Relaxed crystal structures

NiFe2F6 (P1), relaxed in r2SCAN+U:
{"group": "P1", "cell": {"a": 5.278, "b": 5.36, "c": 5.533, "alpha": 61.58, "beta": 62.92, "gamma": 60.55}, "sites": [["Ni", "1a", 0, 0, 0], ["Fe", "1a", 0.2, 0.1975, 0.3986], ["Fe", "1a", 0.5011, 0.5124, 0.4918], ["F", "1a", 0.1359, 0.7885, 0.7202], ["F", "1a", 0.2615, 0.6167, 0.2324], ["F", "1a", 0.3517, 0.1438, 0.7085], ["F", "1a", 0.6186, 0.9084, 0.2318], ["F", "1a", 0.7806, 0.3637, 0.7146], ["F", "1a", 0.911, 0.2473, 0.2311]]}

LiFe2F6 (P2), relaxed in r2SCAN+U:
{"group": "P2", "cell": {"a": 5.051, "b": 8.814, "c": 4.543, "beta": 89.67}, "sites": [["Fe", "1a", 0, 0.984, 0], ["Fe", "1c", 0.5, 0.1804, 0], ["Li", "1b", 0, 0.3166, 0.5], ["Fe", "1c", 0.5, 0.5212, 0], ["Fe", "1b", 0, 0.6637, 0.5], ["Li", "1d", 0.5, 0.8569, 0.5], ["F", "2e", 0.3158, 1.0004, 0.2336], ["F", "2e", 0.8374, 0.1541, 0.2315], ["F", "2e", 0.3313, 0.3571, 0.2321], ["F", "2e", 0.8134, 0.5083, 0.2498], ["F", "2e", 0.3444, 0.6746, 0.2495], ["F", "2e", 0.8356, 0.8381, 0.2569]]}

Fe2CrF6 (P2), relaxed in r2SCAN+U:
{"group": "P2", "cell": {"a": 5.449, "b": 8.919, "c": 4.617, "beta": 92.81}, "sites": [["Fe", "1a", 0, 0.984, 0], ["Fe", "1c", 0.5, 0.1736, 0], ["Cr", "1b", 0, 0.314, 0.5], ["Fe", "1c", 0.5, 0.5183, 0], ["Fe", "1b", 0, 0.6605, 0.5], ["Cr", "1d", 0.5, 0.8445, 0.5], ["F", "2e", 0.3462, 0.0023, 0.2369], ["F", "2e", 0.8469, 0.1556, 0.2388], ["F", "2e", 0.3553, 0.3443, 0.2241], ["F", "2e", 0.8409, 0.4868, 0.2723], ["F", "2e", 0.3395, 0.6758, 0.2653], ["F", "2e", 0.8539, 0.8253, 0.2488]]}

Fe2F5 (C2), relaxed in r2SCAN+U:
{"group": "C2", "cell": {"a": 5.269, "b": 15.005, "c": 4.594, "beta": 91}, "sites": [["Fe", "2a", 0, 0.598, 0], ["Fe", "2a", 0, 0.1957, 0], ["Fe", "2b", 0, 0.8014, 0.5], ["Fe", "2a", 0, 0.3976, 0], ["F", "4c", 0.3621, -0.0025, 0.2166], ["F", "4c", 0.7987, 0.1105, 0.2336], ["F", "4c", 0.3481, 0.1956, 0.2404], ["F", "4c", 0.8362, 0.3012, 0.2317], ["F", "4c", 0.2929, 0.3831, 0.2472]]}
